Relaxed point defects in Mn2FeC6N6 (P-31m)

Each is one defect in a periodic cell, named by the atoms that it adds and removes. Nearby atoms may have rearranged, and its site needn't be the most stable one. Unless it was free, the lattice is the bulk crystal's, which may come from another functional.

One interstitial Ni atom (C36Fe6Mn12N36Ni), relaxed in r2SCAN with the lattice free:
91
Lattice="0.0307 10.3317 -0.0237 8.9628 -5.1393 0.0237 5.9688 0.0464 -12.9228" pbc="T T T"
Mn 11.937 -3.362 -12.904
Mn 5.979 3.512 -12.928
N 7.859 7.17 -11.845
N 13.783 -3.091 -11.658
N 10.786 -1.881 -11.692
N 8.254 0.077 -11.729
N 14.235 0.11 -11.692
N 10.818 2.046 -11.677
N 7.826 3.295 -11.698
N 13.805 3.281 -11.729
N 11.232 5.261 -11.698
C 7.427 0.073 -10.896
C 8.229 4.008 -10.852
C 10.413 5.269 -10.852
C 5.259 9.135 -10.92
C 11.216 -1.187 -10.848
C 13.418 0.085 -10.848
C 5.233 1.334 -10.847
C 11.227 1.338 -10.833
C 8.164 6.642 -10.823
Fe 5.98 0.04 -9.731
Fe 11.963 0.063 -9.686
Fe 8.972 5.242 -9.688
Ni 7.863 7.164 -9.024
C 6.73 -1.259 -8.638
C 4.537 0.009 -8.551
C 6.728 1.274 -8.551
C 9.697 3.986 -8.551
C 12.702 -1.218 -8.542
C 10.509 0.038 -8.528
C 12.711 1.309 -8.528
C 7.46 5.297 -8.507
C 9.681 6.579 -8.507
N 7.109 -1.915 -7.709
N 3.734 -0.014 -7.695
N 9.69 0.01 -7.685
N 7.15 1.958 -7.695
N 4.15 3.21 -7.726
N 10.112 3.268 -7.714
N 4.182 7.144 -7.709
N 10.221 -3.168 -7.614
N 6.669 5.095 -7.638
Mn 3.034 1.72 -6.466
Mn 8.995 1.77 -6.475
Mn 5.999 3.432 -6.466
Mn 11.968 3.486 -6.475
Mn 9.043 -1.679 -6.398
Mn 5.968 6.859 -6.421
N 7.859 7.17 -5.292
N 10.841 -1.954 -5.161
N 8.289 0.035 -5.212
N 4.859 1.982 -5.243
N 10.845 1.999 -5.247
N 7.855 3.213 -5.223
N 5.307 5.165 -5.184
N 11.289 5.196 -5.223
N 4.861 8.369 -5.235
C 5.254 -1.25 -4.38
C 7.46 0.024 -4.38
C 5.266 1.276 -4.396
C 2.285 3.915 -4.359
C 8.256 3.946 -4.398
C 4.472 5.178 -4.359
C 10.453 5.214 -4.398
C 2.282 6.445 -4.411
C 8.259 6.478 -4.429
Fe 8.98 5.229 -3.258
Fe 5.991 0.022 -3.236
Fe 3.003 5.197 -3.229
C 9.686 -3.842 -2.073
C 6.716 -1.235 -2.067
C 4.523 0.034 -2.092
C 6.714 1.298 -2.092
C 3.726 3.944 -2.064
C 9.71 3.965 -2.112
C 1.529 5.193 -2.098
C 7.52 5.222 -2.097
C 3.743 6.472 -2.098
N 3.696 0.043 -1.259
N 7.12 2.02 -1.259
N 0.69 5.171 -1.276
N 4.181 7.187 -1.276
N 1.162 8.385 -1.306
N 7.121 -1.936 -1.216
N 1.142 1.992 -1.247
N 4.137 3.232 -1.225
N 6.709 5.206 -1.247
Mn 2.985 -1.696 -0.048
Mn 2.996 1.767 -0.002
Mn 8.981 1.766 -0.048
Mn 5.976 3.488 -0.002
